Relaxed structures: In0.6875Ga0.3125As/In0.25Al0.75As0.875Sb0.125 on In0.625Al0.375As(001)

Each layer is strained to the substrate's lattice, and an alloy is one quasirandom cell.

Bulk In0.25Al0.75As0.875Sb0.125, strained in its (001) plane (12 Al, 14 As, 4 In and 2 Sb atoms), relaxed in r2SCAN+rVV10:
32
Lattice="8.3835 0 0 0 8.3835 0 0 0 11.4428" pbc="T T T"
In 0.018 0.028 0.664
Al 4.175 0.018 0.697
Al 4.19 4.174 0.712
Al 8.377 4.163 0.692
As 6.285 4.072 2.009
As 6.192 0.114 2.092
As 2.093 4.172 2.091
As 2.19 0.017 2.174
In 6.316 6.254 3.444
Al 2.133 2.111 3.542
Al 6.251 2.127 3.518
Al 2.059 6.271 3.459
As 8.369 2.115 4.802
As 0.086 6.27 4.889
As 4.212 2.132 4.993
Sb 4.118 6.269 5.095
In 8.31 0.023 6.381
Al 4.287 0.13 6.468
Al 4.194 4.077 6.544
In 0.012 4.167 6.456
Sb 2.163 0.018 8
As 6.219 0.018 7.994
As 2.19 4.162 7.974
As 6.205 4.173 7.963
Al 6.24 6.265 9.333
Al 6.255 2.117 9.351
Al 2.115 2.205 9.429
Al 2.134 6.168 9.412
As 8.37 2.215 10.652
As 8.363 6.173 10.676
As 4.191 2.111 10.776
As 4.206 6.271 10.803

A superlattice of the two layers (18 Al, 45 As, 6 Ga, 24 In and 3 Sb atoms), relaxed in r2SCAN:
96
Lattice="8.3835 0 0 0 8.3835 0 0 0 35.0989" pbc="T T T"
In 0.035 4.153 0.602
In 0.033 0.041 0.678
Ga 4.171 0.126 0.717
In 4.178 4.055 0.745
As 6.194 0.053 2.128
As 2.201 0.064 2.197
As 2.065 4.149 2.244
As 6.335 4.156 2.179
In 2.143 6.296 3.723
In 6.25 6.296 3.66
In 2.11 2.104 3.837
In 6.282 2.103 3.779
As 8.362 6.305 5.197
As 8.371 2.09 5.335
As 4.226 6.19 5.319
As 4.212 2.208 5.395
Ga 4.219 4.227 6.819
In 8.357 4.243 6.818
In 8.352 8.341 6.815
In 4.22 8.364 6.79
As 2.204 4.299 8.243
As 6.178 4.203 8.336
As 2.101 8.284 8.297
As 6.278 -0.001 8.393
In 2.126 2.103 9.704
Ga 6.245 2.097 9.719
Ga 2.138 6.291 9.702
Ga 6.251 6.293 9.711
As 0.001 6.264 10.992
As 8.28 2.121 11.088
As 4.197 6.383 11.111
As 4.284 1.998 11.203
In 4.218 4.22 12.595
In 8.352 4.224 12.628
Ga 4.221 8.353 12.616
In 8.357 8.355 12.579
As 2.187 8.358 14.022
As 2.111 4.213 14.111
As 6.197 8.348 14.097
As 6.265 4.221 14.185
In 2.141 2.075 15.586
In 6.236 2.077 15.661
In 2.13 6.303 15.672
In 6.25 6.302 15.742
As 0.03 2.173 17.109
As 0.019 6.215 17.232
As 4.151 2.079 17.259
As 4.167 6.301 17.338
Al 4.162 0.027 18.643
In 0.028 0.055 18.634
Al 0.034 4.142 18.568
Al 4.157 4.162 18.602
As 6.29 4.053 19.859
As 6.185 0.12 20.019
As 2.093 4.161 20.012
As 2.196 0.026 20.129
In 6.312 6.229 21.319
Al 6.249 2.14 21.417
Al 2.056 6.265 21.372
Al 2.135 2.117 21.471
As 8.363 2.121 22.705
As 0.073 6.265 22.78
As 4.218 2.139 22.898
Sb 4.125 6.264 22.987
In 8.308 0.021 24.27
Al 4.293 0.129 24.356
Al 4.197 4.079 24.436
In 0.01 4.17 24.352
As 6.202 4.173 25.847
Sb 2.166 0.016 25.886
As 6.218 0.016 25.882
As 2.193 4.161 25.855
Al 6.252 2.119 27.228
Al 6.237 6.259 27.208
Al 2.12 2.21 27.31
Al 2.138 6.159 27.29
As 8.366 2.228 28.516
As 8.359 6.154 28.535
As 4.196 2.116 28.656
As 4.21 6.26 28.677
In 0.016 0.02 29.924
Al 4.176 0.01 29.994
Al 4.202 4.174 30.044
Al 8.365 4.163 30.015
As 2.172 0.006 31.43
As 6.209 0.103 31.359
As 6.288 4.079 31.372
As 2.088 4.17 31.395
Al 2.039 6.284 32.734
Al 2.117 2.083 32.802
Al 6.263 2.075 32.82
In 6.338 6.296 32.781
As 0.006 2.071 34.104
As 4.183 2.012 34.212
As 0.115 6.308 34.223
Sb 4.089 6.357 34.354
